Relaxed point defects in Sr2HfO4 (P42/ncm)

Each is one defect in a periodic cell, named by the atoms that it adds and removes. Nearby atoms may have rearranged, and its site needn't be the most stable one. Unless it was free, the lattice is the bulk crystal's, which may come from another functional.

One Sr vacancy (Hf16O64Sr31, charge -2), loosely relaxed in r2SCAN:
111
Lattice="11.6418 0 0 0 11.6418 0 0 0 12.5753" pbc="T T T"
O 10.12 1.515 0.01
O 7.259 4.378 0.002
O 4.379 7.259 0.002
O 1.516 10.119 0.007
Hf 2.868 0.003 0.051
Hf 0.004 2.867 0.052
Hf 11.636 8.745 0.071
Hf 8.747 11.635 0.071
O 4.345 4.344 0.262
O 10.156 4.35 0.265
O 10.068 10.067 0.259
O 4.352 10.155 0.264
Sr 8.606 2.821 1.839
Sr 2.865 2.862 1.848
Sr 5.873 5.872 1.833
Sr 2.822 8.605 1.839
Sr 5.769 0.093 1.863
Sr 0.093 5.769 1.863
Sr 8.631 8.63 1.87
O 3.112 0.349 2.035
O 8.321 0.269 2.047
O 6.005 2.7 2.024
O 0.351 3.112 2.035
O 2.701 6.005 2.023
O 0.271 8.321 2.047
O 8.473 6.049 2.055
O 6.05 8.473 2.055
O 3.14 3.138 4.249
O 9.012 3.096 4.234
O 5.543 5.541 4.213
O 3.096 9.011 4.234
O 9.023 9.021 4.245
O 11.383 5.528 4.259
Sr 11.599 8.912 4.346
O 5.527 11.382 4.259
Sr 8.914 11.598 4.346
Sr 11.589 2.911 4.371
Sr 5.718 2.968 4.415
Sr 2.969 5.717 4.415
Sr 8.839 5.714 4.419
Sr 5.714 8.837 4.42
O 11.403 11.401 4.376
Sr 2.912 11.588 4.371
O 7.279 7.278 5.92
O 1.458 1.457 6.025
O 7.274 1.45 5.963
O 1.451 7.273 5.964
O 7.28 4.365 6.231
Hf 5.824 5.824 6.248
O 4.366 7.278 6.23
O 4.369 1.461 6.291
Hf 2.907 2.906 6.298
Hf 8.737 2.899 6.292
O 1.463 4.368 6.29
Hf 11.638 5.817 6.278
O 10.176 7.266 6.291
Hf 2.901 8.735 6.293
Hf 8.743 8.742 6.287
O 7.268 10.175 6.291
Hf 5.818 11.637 6.278
Hf 11.634 11.633 6.347
O 10.179 1.453 6.383
O 1.455 10.179 6.386
O 4.37 4.368 6.588
O 10.174 4.365 6.615
O 4.367 10.172 6.616
O 10.179 10.177 6.707
Sr 5.897 2.832 8.142
Sr 2.837 5.897 8.143
Sr 8.649 5.898 8.144
Sr 5.898 8.644 8.144
Sr 2.83 0.091 8.178
Sr 8.634 0.089 8.182
Sr 0.089 2.827 8.178
Sr 0.087 8.631 8.181
O 6.057 0.247 8.338
O 2.687 2.689 8.344
O 8.443 2.684 8.333
O 0.251 6.052 8.338
O 6.074 6.07 8.291
O 2.683 8.443 8.333
O 8.456 8.456 8.331
O 0.277 0.276 8.417
O 11.389 3.131 10.537
O 5.61 3.223 10.489
O 3.222 5.606 10.489
O 8.933 5.577 10.514
O 5.582 8.935 10.513
O 11.421 8.975 10.548
O 3.133 11.386 10.536
O 8.974 11.419 10.549
Sr 2.992 2.988 10.724
Sr 8.83 2.968 10.731
Sr 11.54 5.722 10.736
Sr 5.763 5.765 10.691
Sr 2.973 8.826 10.731
Sr 8.842 8.839 10.734
Sr 5.722 11.541 10.736
Sr 11.56 11.561 10.801
O 7.274 1.467 12.245
O 1.468 7.273 12.243
O 1.499 1.498 12.29
O 7.297 7.296 12.282
O 4.391 1.445 12.416
O 1.446 4.391 12.415
Hf 5.817 2.898 12.523
Hf 2.899 5.817 12.523
Hf 8.737 5.815 12.57
O 10.212 7.23 12.557
Hf 5.816 8.736 12.57
O 7.232 10.211 12.556

One Sr vacancy (Hf16O64Sr31, charge -1, atomic moments summing to 0.9 μB), loosely relaxed in r2SCAN:
111
Lattice="11.6418 0 0 0 11.6418 0 0 0 12.5753" pbc="T T T"
O 10.123 1.511 0.003
Hf 0.001 2.867 0.042
O 7.258 4.377 0.006
O 4.38 7.257 0.004
O 1.511 10.122 0.01
Hf 2.866 0.002 0.055
Hf 11.638 8.74 0.064
Hf 8.745 11.633 0.064
O 10.073 10.07 0.249
O 4.341 4.34 0.265
O 10.158 4.347 0.258
O 4.347 10.156 0.257
Sr 8.611 2.828 1.841
Sr 5.872 5.869 1.838
Sr 2.826 8.609 1.842
Sr 5.771 0.084 1.861
Sr 2.873 2.872 1.855
Sr 0.092 5.77 1.862
Sr 8.63 8.632 1.871
O 3.102 0.345 2.04
O 8.333 0.267 2.047
O 6.009 2.689 2.023
O 0.34 3.104 2.036
O 2.694 6.008 2.023
O 0.266 8.328 2.05
O 6.049 8.479 2.049
O 8.478 6.048 2.051
O 9.014 3.084 4.235
O 5.542 5.545 4.215
O 3.089 9.01 4.236
O 9.033 9.03 4.242
O 3.131 3.131 4.251
O 11.386 5.539 4.256
O 5.537 11.384 4.257
Sr 11.584 2.937 4.387
Sr 5.713 2.97 4.416
Sr 2.97 5.714 4.417
Sr 8.834 5.709 4.418
Sr 5.713 8.835 4.419
Sr 11.604 8.88 4.362
O 11.405 11.402 4.376
Sr 2.938 11.582 4.383
Sr 8.878 11.599 4.364
O 7.28 7.279 5.918
O 7.275 1.449 5.966
O 1.455 1.455 6.021
O 1.449 7.275 5.968
O 7.281 4.365 6.229
O 4.366 7.28 6.233
O 4.367 1.458 6.291
Hf 2.91 2.91 6.301
Hf 8.733 2.901 6.293
O 1.459 4.366 6.29
Hf 5.825 5.823 6.251
Hf 11.639 5.817 6.279
O 10.178 7.269 6.288
Hf 2.902 8.734 6.294
Hf 8.736 8.736 6.274
O 7.271 10.178 6.286
Hf 5.819 11.637 6.278
Hf 0.002 0 6.368
O 10.185 1.45 6.383
O 1.452 10.184 6.383
O 4.37 4.369 6.59
O 10.175 4.366 6.609
O 4.368 10.171 6.612
O 10.186 10.186 6.68
Sr 5.899 2.838 8.139
Sr 2.834 5.891 8.142
Sr 8.642 5.893 8.141
Sr 5.903 8.648 8.143
Sr 2.858 0.083 8.167
Sr 8.619 0.086 8.175
Sr 0.092 2.86 8.168
Sr 0.095 8.626 8.175
O 6.048 0.248 8.34
O 2.685 2.676 8.345
O 8.45 2.679 8.333
O 0.24 6.053 8.34
O 6.072 6.076 8.293
O 2.684 8.443 8.333
O 8.477 8.469 8.326
O 0.278 0.278 8.412
O 11.391 3.122 10.536
O 5.611 3.212 10.494
O 3.222 5.61 10.493
O 8.942 5.578 10.514
O 5.57 8.937 10.513
O 11.418 8.973 10.548
O 3.121 11.394 10.539
O 8.981 11.423 10.547
Sr 2.995 2.995 10.72
Sr 8.818 2.977 10.727
Sr 11.546 5.724 10.737
Sr 5.77 5.761 10.688
Sr 2.966 8.821 10.727
Sr 8.832 8.835 10.733
Sr 5.727 11.54 10.74
Sr 11.561 11.549 10.812
O 7.275 1.465 12.25
O 1.469 7.274 12.248
O 1.496 1.497 12.294
O 7.298 7.297 12.28
O 4.388 1.441 12.42
O 1.441 4.387 12.423
Hf 5.815 2.901 12.532
Hf 2.901 5.815 12.527
Hf 8.733 5.817 12.569
O 10.214 7.229 12.554
Hf 5.819 8.733 12.565
O 7.232 10.213 12.553

One Hf vacancy (Hf15O64Sr32, charge -4), loosely relaxed in r2SCAN:
111
Lattice="11.6418 0 0 0 11.6418 0 0 0 12.5753" pbc="T T T"
O 7.274 4.367 -0.001
Hf 8.731 5.817 0.013
O 10.181 7.264 0.042
Hf 0.002 8.7 0.036
Hf 5.819 8.73 0.012
O 1.474 10.168 -0.001
O 7.266 10.179 0.043
Hf 8.702 11.64 0.034
O 4.369 4.365 0.312
O 10.178 4.366 0.335
O 4.367 10.175 0.33
O 10.177 10.173 0.34
Sr 0.131 0.127 1.699
Sr 5.865 0.088 1.936
Sr 2.84 2.838 1.886
Sr 8.649 2.811 1.884
Sr 0.097 5.863 1.935
Sr 5.89 5.887 1.897
Sr 2.811 8.648 1.886
Sr 8.652 8.653 1.893
O 2.714 0.289 2.002
O 0.291 2.708 2.001
O 6.053 2.658 2.032
O 2.668 6.053 2.034
O 8.452 0.272 2.06
O 8.458 6.058 2.053
O 0.273 8.448 2.06
O 6.054 8.457 2.053
O 11.539 11.55 3.906
O 3.185 3.181 4.248
O 8.952 3.164 4.215
O 5.513 5.515 4.232
O 11.425 5.469 4.247
O 3.164 8.953 4.218
O 8.985 8.98 4.187
O 5.461 11.428 4.25
Sr 8.86 5.698 4.445
Sr 5.702 8.862 4.447
Sr 11.605 2.619 4.498
Sr 5.741 2.951 4.453
Sr 2.952 5.734 4.456
Sr 11.595 9.173 4.547
Sr 2.644 11.591 4.5
Sr 9.162 11.587 4.545
O 7.279 1.452 5.948
O 7.249 7.237 5.872
O 1.46 7.268 5.955
O 1.562 1.546 6.069
O 10.112 7.193 6.221
Hf 8.714 8.714 6.232
O 7.185 10.099 6.218
O 10.135 1.517 6.281
Hf 2.929 2.924 6.339
Hf 8.748 2.894 6.282
O 7.261 4.369 6.285
Hf 0.001 5.818 6.281
Hf 5.822 5.82 6.285
O 4.381 7.272 6.284
Hf 2.893 8.75 6.289
O 1.506 10.125 6.293
Hf 5.824 11.64 6.291
O 4.46 1.541 6.35
O 1.531 4.444 6.352
O 10.092 10.083 6.501
O 10.182 4.372 6.619
O 4.365 10.188 6.624
O 4.393 4.403 6.697
Sr 2.449 0.052 8.025
Sr 0.055 2.501 8.028
Sr 9.053 0.042 8.077
Sr 5.948 2.783 8.125
Sr 2.779 5.935 8.125
Sr 8.688 5.898 8.116
Sr 5.91 8.69 8.117
Sr 0.042 8.972 8.068
O 6.173 0.22 8.323
O 6.126 6.127 8.337
O 0.21 6.179 8.324
O 8.467 8.451 8.323
O 2.661 2.662 8.385
O 8.487 2.69 8.353
O 2.689 8.468 8.356
O 0.072 0.128 8.667
O 5.587 3.185 10.518
O 11.369 3.198 10.513
O 3.189 5.585 10.519
O 8.982 5.589 10.539
O 5.588 8.977 10.538
O 3.185 11.367 10.51
Sr 11.554 5.775 10.64
O 11.356 8.926 10.567
O 8.937 11.35 10.573
Sr 5.778 11.547 10.634
Sr 2.989 2.989 10.679
Sr 8.83 2.995 10.686
Sr 5.759 5.753 10.674
Sr 2.993 8.828 10.686
Sr 8.802 8.804 10.684
Sr 11.517 11.509 10.87
O 1.468 1.466 12.23
O 7.278 1.464 12.237
O 1.467 7.274 12.24
O 7.276 7.274 12.259
Hf 2.941 -0.001 12.537
O 4.379 1.46 12.522
Hf 0.003 2.94 12.537
O 1.464 4.376 12.531
O 10.172 1.471 12.571
Hf 5.826 2.909 12.558
Hf 2.912 5.822 12.559
O 4.372 7.271 12.572

One interstitial O atom (Hf16O65Sr32, charge -2), loosely relaxed in r2SCAN:
113
Lattice="11.6418 0 0 0 11.6418 0 0 0 12.5753" pbc="T T T"
Hf 8.712 0.01 -0.001
Hf 0.022 2.898 0
Hf 5.84 2.931 0.01
O 1.422 4.392 0.016
Hf 2.903 5.826 0.017
Hf 5.831 8.722 0.018
O 7.311 10.157 0.015
Hf 2.893 11.619 0.01
O 4.367 1.453 0.085
O 10.189 4.349 0.278
O 4.347 4.37 0.318
O 4.388 10.18 0.316
O 10.186 10.2 0.279
Sr 0.062 5.932 1.846
Sr 8.67 8.618 1.845
Sr 11.583 0.036 1.898
Sr 8.795 2.873 1.898
Sr 5.956 5.799 1.854
Sr 2.777 8.75 1.856
Sr 5.878 0.16 1.971
O 8.578 0.292 2.044
O 0.158 2.616 2.045
Sr 2.855 2.754 1.97
O 6.377 3.11 1.962
O 8.53 6.008 2.016
O 2.61 6.155 2.018
O 6.123 8.393 2.019
O 0.203 8.543 2.016
O 2.359 11.433 1.962
O 4.364 1.456 3.139
O 5.527 5.662 4.24
O 3.208 8.882 4.24
Sr 5.661 2.964 4.313
O 9.069 3.21 4.264
O 2.71 3.465 4.323
O 11.454 5.617 4.268
O 8.92 8.932 4.267
O 6.014 11.087 4.322
O 11.302 11.338 4.264
Sr 3.076 11.584 4.313
Sr 0.021 3.044 4.43
Sr 8.844 5.757 4.439
Sr 2.949 5.884 4.387
Sr 5.789 8.668 4.387
Sr 11.534 8.79 4.438
Sr 8.711 11.506 4.429
O 1.453 1.43 5.964
O 7.285 1.472 5.967
O 1.473 7.274 6.007
O 7.266 7.269 6.005
O 4.369 1.457 6.197
O 10.19 1.456 6.339
Hf 2.889 2.928 6.276
Hf 8.74 2.918 6.265
O 7.3 4.393 6.268
Hf 5.811 5.798 6.286
O 10.191 7.279 6.286
Hf 8.726 8.721 6.349
Hf 2.923 8.751 6.284
O 1.426 10.149 6.264
Hf 5.843 11.622 6.275
Hf 11.636 11.632 6.264
Hf 0.006 5.828 6.35
O 4.37 7.277 6.364
O 1.4 4.355 6.531
O 7.326 10.189 6.528
O 4.367 4.346 6.593
O 10.184 4.39 6.634
O 4.361 10.208 6.591
O 10.185 10.166 6.633
Sr 2.846 0.081 8.137
Sr 8.639 0.119 8.146
Sr 0.094 2.788 8.145
Sr 5.885 2.826 8.138
Sr 2.824 5.923 8.148
Sr 5.908 8.625 8.149
Sr 8.645 5.869 8.157
Sr 0.087 8.683 8.157
O 0.257 0.204 8.335
O 6.045 0.299 8.337
O 2.688 2.606 8.339
O 8.478 2.702 8.335
O 6.051 6.025 8.345
O 2.684 8.526 8.344
O 0.236 6.177 8.367
O 8.497 8.376 8.367
O 5.521 3.129 10.522
O 11.439 3.133 10.515
O 3.116 5.563 10.522
O 9.089 5.582 10.493
O 5.617 8.986 10.523
O 11.285 8.965 10.493
O 3.213 11.421 10.521
O 8.938 11.413 10.515
Sr 2.995 2.972 10.722
Sr 8.837 2.993 10.71
Sr 5.7 5.725 10.715
Sr 11.595 5.732 10.703
Sr 3.034 8.824 10.713
Sr 8.781 8.817 10.703
Sr 5.739 11.578 10.721
Sr 11.538 11.553 10.71
O 1.435 7.275 12.226
O 7.299 7.275 12.226
O 1.476 1.455 12.273
O 7.257 1.452 12.273
O 7.27 4.416 12.326
O 1.463 10.133 12.323
O 10.189 1.453 12.498
Hf 8.74 5.814 12.511
O 4.367 7.275 12.518
Hf 11.634 8.735 12.51
O 10.189 7.273 12.57

One interstitial O atom (Hf16O65Sr32, charge -1, atomic moments summing to 0.8 μB), loosely relaxed in r2SCAN:
113
Lattice="11.6418 0 0 0 11.6418 0 0 0 12.5753" pbc="T T T"
O 1.429 4.375 0.021
Hf 2.901 5.821 0.005
O 10.18 7.268 0.008
Hf 5.823 8.713 0.003
O 7.302 10.152 0.004
Hf 2.896 11.628 0.002
O 4.344 4.351 0.314
O 10.188 4.358 0.293
O 4.381 10.179 0.309
O 10.186 10.19 0.296
Sr 5.96 0.042 1.907
Sr 11.638 0.042 1.888
Sr 2.786 2.838 1.906
Sr 8.754 2.851 1.88
Sr 5.93 5.822 1.854
Sr 0.075 5.917 1.859
Sr 8.661 8.628 1.854
Sr 2.8 8.72 1.864
O 8.542 0.27 2.037
O 0.141 2.62 2.036
O 6.266 2.951 2.023
O 8.51 6.038 2.04
O 2.647 6.113 2.03
O 6.095 8.432 2.023
O 0.226 8.518 2.037
O 2.465 11.611 2.004
O 4.572 1.656 2.955
O 5.555 5.651 4.244
O 3.211 8.948 4.238
O 9.008 3.195 4.26
O 2.707 3.363 4.295
O 11.45 5.591 4.268
O 8.913 8.95 4.261
O 5.834 11.137 4.301
O 11.299 11.362 4.252
Sr 3.157 11.606 4.321
Sr 0.013 3.02 4.425
Sr 5.788 3.043 4.43
Sr 2.95 5.816 4.409
Sr 8.839 5.753 4.441
Sr 5.786 8.694 4.402
Sr 11.537 8.802 4.441
Sr 8.745 11.523 4.429
O 1.471 1.418 5.982
O 7.293 1.459 5.975
O 1.475 7.273 5.988
O 7.274 7.269 6.01
O 4.388 1.475 6.129
O 10.205 1.467 6.326
Hf 2.89 2.922 6.278
Hf 8.751 2.917 6.284
O 7.292 4.385 6.292
Hf 0.007 5.829 6.339
Hf 5.815 5.818 6.299
O 4.37 7.285 6.338
O 10.192 7.281 6.275
Hf 8.733 8.726 6.336
Hf 2.92 8.757 6.277
O 1.43 10.157 6.253
Hf 0.003 11.632 6.26
Hf 5.843 11.624 6.288
O 1.419 4.363 6.51
O 7.314 10.191 6.471
O 4.371 4.346 6.559
O 10.186 4.385 6.631
O 4.354 10.218 6.619
O 10.184 10.174 6.621
Sr 2.829 0.065 8.141
Sr 8.65 0.107 8.147
Sr 0.094 2.79 8.148
Sr 5.893 2.838 8.148
Sr 2.823 5.931 8.15
Sr 8.648 5.878 8.161
Sr 5.901 8.634 8.152
Sr 0.083 8.682 8.16
O 0.247 0.203 8.332
O 6.027 0.309 8.339
O 2.714 2.598 8.333
O 8.477 2.684 8.342
O 6.039 6.038 8.348
O 2.67 8.521 8.336
O 0.225 6.168 8.364
O 8.497 8.402 8.361
O 5.558 3.162 10.53
O 11.422 3.154 10.514
O 3.124 5.556 10.522
O 9.02 5.568 10.517
O 5.594 8.973 10.521
O 11.328 8.961 10.515
O 3.166 11.384 10.519
O 8.953 11.388 10.513
Sr 2.979 2.979 10.711
Sr 8.823 2.994 10.711
Sr 5.717 5.733 10.717
Sr 11.57 5.742 10.706
Sr 3.003 8.819 10.711
Sr 8.794 8.802 10.707
Sr 5.722 11.545 10.71
Sr 11.553 11.541 10.706
O 1.436 7.265 12.245
O 7.281 7.26 12.239
O 7.246 1.431 12.262
O 1.462 1.456 12.264
O 1.456 10.146 12.434
O 10.174 1.455 12.502
O 7.274 4.371 12.47
O 4.366 7.263 12.531
Hf 11.634 8.727 12.542
O 4.361 1.445 12.574
Hf 0.003 2.899 12.565
Hf 5.818 2.905 12.555
Hf 8.73 5.807 12.55
Hf 8.723 11.638 12.558

One interstitial Sr atom (Hf16O64Sr33, charge +2), loosely relaxed in r2SCAN:
113
Lattice="11.6418 0 0 0 11.6418 0 0 0 12.5753" pbc="T T T"
Hf 2.919 0.038 0.114
Hf 5.812 2.871 0.111
O 10.137 4.35 0.227
O 10.228 10.192 0.23
O 4.341 4.347 0.273
O 4.384 10.196 0.276
O 4.373 1.447 0.514
Sr 2.511 3.281 1.742
Sr 6.219 11.269 1.744
Sr 5.925 5.917 1.825
Sr 11.627 5.902 1.842
Sr 2.804 8.63 1.823
Sr 8.743 8.646 1.841
Sr 0.013 0.088 1.871
Sr 8.72 2.819 1.871
O 8.657 0.117 2.032
O 0.075 2.793 2.031
O 2.613 5.946 1.971
O 8.516 6.09 2
O 0.215 8.458 2
O 6.119 8.608 1.97
O 2.563 0.094 2.177
O 6.17 2.827 2.173
Sr 4.37 1.461 3.117
O 3.079 3.284 4.091
O 5.642 11.267 4.09
O 5.679 5.778 4.245
O 3.054 8.772 4.243
O 8.871 3.214 4.286
O 11.361 5.625 4.256
O 9.014 8.925 4.255
O 11.496 11.34 4.284
Sr 11.519 3.023 4.44
Sr 3.009 5.844 4.398
Sr 8.809 5.839 4.419
Sr 5.726 8.705 4.398
Sr 11.568 8.716 4.419
Sr 8.852 11.53 4.441
Sr 6.13 3.324 4.535
Sr 2.599 11.222 4.538
O 4.367 1.457 5.794
O 1.473 1.436 5.96
O 7.26 1.473 5.96
O 1.466 7.226 6.044
O 7.269 7.322 6.046
Hf 5.785 0.004 6.144
Hf 2.946 2.907 6.147
O 10.189 1.456 6.297
O 1.472 4.338 6.253
Hf 0.004 5.804 6.311
Hf 8.727 8.748 6.309
O 7.256 10.211 6.251
Hf 8.755 2.918 6.364
O 7.349 4.454 6.354
Hf 5.837 5.879 6.358
O 4.367 7.279 6.377
O 10.188 7.278 6.351
Hf 2.892 8.675 6.355
O 1.379 10.095 6.352
Hf 11.619 11.632 6.361
O 4.441 4.34 6.456
O 4.287 10.216 6.457
O 10.232 4.318 6.654
O 10.138 10.236 6.652
Sr 8.546 0.07 8.113
Sr 0.184 2.839 8.112
Sr 2.846 5.859 8.148
Sr 5.887 8.693 8.148
Sr 2.918 0.09 8.167
O 5.828 0.269 8.212
O 2.904 2.636 8.213
Sr 5.81 2.816 8.166
Sr 8.646 5.935 8.155
Sr 0.085 8.62 8.155
O 0.358 0.292 8.346
O 8.372 2.618 8.348
O 0.284 6.02 8.345
O 8.45 8.536 8.345
O 6.039 6.05 8.378
O 2.693 8.502 8.376
O 11.408 3.086 10.474
O 3.201 5.465 10.483
O 8.952 5.526 10.492
O 11.42 9.023 10.494
O 5.528 9.086 10.484
O 8.964 11.462 10.475
O 3.195 0.025 10.622
O 5.535 2.881 10.62
Sr 5.741 0.01 10.669
Sr 2.99 2.903 10.669
Sr 8.778 2.956 10.689
Sr 5.748 5.621 10.724
Sr 11.524 5.726 10.684
Sr 8.848 8.824 10.686
Sr 2.982 8.934 10.724
Sr 11.596 11.593 10.687
O 7.232 7.224 12.174
O 1.505 7.331 12.173
O 7.247 1.384 12.399
O 1.493 1.534 12.4
O 10.193 1.449 12.514
Hf 11.59 2.925 12.505
O 1.359 4.449 12.472
Hf 8.714 5.809 12.521
Hf 2.897 5.853 12.459
O 4.369 7.27 12.537
O 10.191 7.271 12.498
Hf 0.017 8.741 12.523
Hf 5.833 8.696 12.458
O 7.365 10.108 12.47
Hf 8.783 11.626 12.506
O 7.246 4.344 12.555
O 1.477 10.214 12.559

One interstitial Hf atom (Hf17O64Sr32, charge +4), relaxed in r2SCAN:
113
Lattice="11.6418 0 0 0 11.6418 0 0 0 12.5753" pbc="T T T"
O 10.291 7.176 0.038
O 7.176 10.29 0.044
O 4.304 4.304 0.096
Hf 11.631 8.801 0.132
Hf 8.801 11.631 0.131
O 10.08 4.183 0.268
O 4.185 10.081 0.266
O 10.619 1.111 0.453
O 9.926 9.926 0.465
O 1.113 10.618 0.455
Sr 8.326 8.329 1.702
Hf 0.716 0.714 1.753
Sr 5.81 5.81 1.839
Sr 0.096 5.879 1.849
Sr 5.878 0.096 1.85
Sr 8.535 2.962 1.875
Sr 3.083 3.084 1.918
Sr 2.97 8.533 1.875
O 2.706 0.53 2.033
O 0.53 2.703 2.033
O 5.896 2.794 2.01
O 2.797 5.896 2.01
O 8.425 5.871 1.975
O 5.864 8.421 1.973
O 8.437 0.191 2.157
O 0.181 8.435 2.158
Sr 10.234 10.236 2.917
O 0.214 0.208 3.613
O 8.642 8.7 4.03
O 8.903 3.135 4.24
O 3.126 8.901 4.242
O 3.197 3.198 4.327
O 5.655 5.652 4.303
O 11.507 5.663 4.252
O 5.673 11.498 4.257
Sr 11.611 3.02 4.429
Sr 8.786 5.818 4.4
Sr 5.831 8.786 4.398
Sr 3.022 11.612 4.43
Sr 8.409 0.322 4.541
Sr 5.744 3.068 4.475
Sr 3.069 5.744 4.475
Sr 0.342 8.421 4.54
O 10.268 10.255 5.599
O 1.448 1.451 5.972
Hf 0.017 0.017 6.143
O 10.186 1.451 6.112
O 7.163 1.627 6.081
O 1.628 7.164 6.084
O 7.355 7.352 6.111
Hf 8.809 8.809 6.089
O 1.46 10.193 6.118
O 10.297 7.379 6.194
O 7.383 10.302 6.223
Hf 5.812 0.03 6.347
Hf 8.752 2.989 6.315
Hf 0.03 5.813 6.338
Hf 2.994 8.752 6.32
O 4.328 1.43 6.374
Hf 2.922 2.922 6.364
O 1.433 4.332 6.378
O 7.35 4.453 6.372
Hf 5.877 5.874 6.376
O 4.456 7.347 6.375
O 10.214 4.4 6.595
O 4.406 10.21 6.602
O 4.395 4.393 6.689
Sr 2.779 0.015 8.122
Sr 0.013 2.779 8.121
Sr 5.976 2.814 8.107
Sr 2.812 5.975 8.105
Sr 8.757 6.051 8.113
Sr 6.054 8.749 8.114
O 11.618 11.62 8.137
Sr 8.766 0.039 8.18
Sr 0.037 8.766 8.178
O 8.87 8.86 8.213
O 8.649 2.584 8.314
O 0.172 6.188 8.346
O 2.582 8.644 8.315
O 6.183 0.189 8.352
O 2.555 2.555 8.371
O 6.198 6.192 8.385
O 11.3 2.728 10.543
O 5.661 3.065 10.463
O 9.089 5.582 10.481
O 3.058 5.659 10.462
O 5.585 9.09 10.48
O 2.726 11.299 10.544
Sr 8.761 3.01 10.641
Sr 3.01 8.76 10.641
Sr 0.018 0.019 10.709
Sr 3.039 3.038 10.664
Sr 5.743 5.742 10.677
Sr 11.62 5.997 10.704
Sr 8.9 8.894 10.72
O 11.492 9.024 10.663
O 9.023 11.486 10.663
Sr 5.995 11.62 10.707
O 7.334 7.334 12.198
O 4.525 1.294 12.407
O 1.617 1.617 12.391
O 7.471 1.572 12.406
O 7.207 4.429 12.446
O 1.293 4.526 12.409
O 4.428 7.207 12.44
O 1.573 7.472 12.409
Hf 2.974 0.011 12.473
Hf 5.852 2.909 12.496
Hf 0.011 2.974 12.473
Hf 8.747 5.783 12.48
Hf 2.909 5.852 12.495
Hf 5.784 8.746 12.479

O in place of one Sr atom (Hf16O65Sr31, charge -2), relaxed in r2SCAN:
112
Lattice="11.6418 0 0 0 11.6418 0 0 0 12.5753" pbc="T T T"
Hf 2.872 0.004 0.009
Hf 0 2.876 0.027
O 7.224 4.411 0.011
Hf 11.632 8.745 0.036
Hf 8.735 11.635 0.054
O 10.119 4.331 0.232
O 10.046 10.05 0.228
O 4.322 10.127 0.244
O 4.318 4.314 0.251
Sr 8.601 2.813 1.817
Sr 2.845 2.86 1.829
Sr 0.087 5.769 1.813
Sr 5.866 5.872 1.817
Sr 2.804 8.604 1.815
Sr 5.751 0.083 1.865
Sr 8.625 8.632 1.866
O 8.313 0.262 2.026
O 3.132 0.361 1.977
O 5.996 2.687 2.001
O 0.348 3.2 1.991
O 2.71 6.012 2.005
O 8.482 6.067 2.04
O 0.273 8.316 2.005
O 6.04 8.482 2.055
O 11.548 0.621 3.519
O 3.112 3.113 4.232
O 9.005 3.138 4.194
O 5.545 5.517 4.187
O 11.392 5.734 4.239
O 2.964 8.997 4.248
O 9.111 9.011 4.241
O 5.424 11.365 4.24
Sr 9.18 11.603 4.226
Sr 11.623 2.95 4.345
Sr 0.005 8.613 4.347
Sr 2.675 11.586 4.258
Sr 5.706 2.954 4.385
Sr 2.969 5.715 4.405
Sr 8.833 5.715 4.398
Sr 5.673 8.843 4.411
O 0.069 11.102 4.439
O 7.288 1.424 5.91
O 7.308 7.26 5.881
O 1.467 7.244 6.039
O 1.467 1.411 6.058
O 10.217 1.411 6.238
Hf 8.74 2.868 6.228
O 1.44 4.344 6.231
O 7.276 4.338 6.222
Hf 5.831 5.821 6.215
O 4.391 7.297 6.173
Hf 5.805 11.632 6.208
O 4.401 1.5 6.316
Hf 2.908 2.895 6.279
Hf 11.635 5.797 6.283
Hf 2.904 8.738 6.322
Hf 8.745 8.755 6.266
O 7.232 10.14 6.258
O 10.191 7.275 6.352
O 4.352 4.385 6.545
Hf 0.022 11.629 6.545
O 10.173 4.354 6.557
O 1.441 10.153 6.571
O 4.36 10.168 6.622
O 10.178 10.204 6.735
Sr 8.569 0.075 8.15
Sr 5.916 2.832 8.107
Sr 2.859 5.862 8.137
Sr 8.63 5.901 8.116
Sr 5.888 8.649 8.129
Sr 2.924 0.123 8.165
Sr 0.085 2.918 8.186
Sr 0.097 8.546 8.178
O 6.033 0.243 8.307
O 8.498 2.645 8.279
O 2.678 2.748 8.331
O 0.247 5.957 8.345
O 6.063 6.066 8.257
O 2.751 8.362 8.349
O 8.438 8.463 8.31
O 0.259 0.375 8.478
O 5.644 3.232 10.463
O 11.363 3.155 10.526
O 3.259 5.605 10.479
O 8.886 5.583 10.493
O 5.605 8.929 10.507
O 11.402 8.963 10.518
O 3.153 11.377 10.505
O 8.936 11.413 10.524
Sr 3.008 3.009 10.714
Sr 8.818 2.97 10.7
Sr 11.526 5.721 10.739
Sr 5.789 5.773 10.671
Sr 2.999 8.822 10.715
Sr 8.82 8.839 10.709
Sr 5.747 11.541 10.718
Sr 11.539 11.561 10.835
O 7.301 1.498 12.231
O 1.493 7.294 12.215
O 1.511 1.52 12.263
O 7.319 7.328 12.286
O 4.413 1.428 12.366
O 1.43 4.415 12.369
Hf 5.816 2.897 12.506
Hf 2.904 5.815 12.501
O 10.233 7.205 12.525
O 1.49 10.143 12.54
O 10.14 1.492 12.551
Hf 8.727 5.818 12.558
O 4.405 7.237 12.568
Hf 5.815 8.74 12.565
O 7.202 10.239 12.554
